Relaxed crystal structures

V12CrSi3 (Pmmm), relaxed in r2SCAN:
{"group": "Pmmm", "cell": {"a": 4.668, "b": 4.697, "c": 9.35}, "sites": [["V", "2i", 0.2533, 0, 0], ["V", "2j", 0.2522, 0, 0.5], ["V", "2r", 0, 0.5, 0.1217], ["V", "2r", 0, 0.5, 0.3724], ["V", "4v", 0.5, 0.2543, 0.2488], ["Cr", "1f", 0.5, 0.5, 0], ["Si", "1h", 0.5, 0.5, 0.5], ["Si", "2q", 0, 0, 0.2511]]}
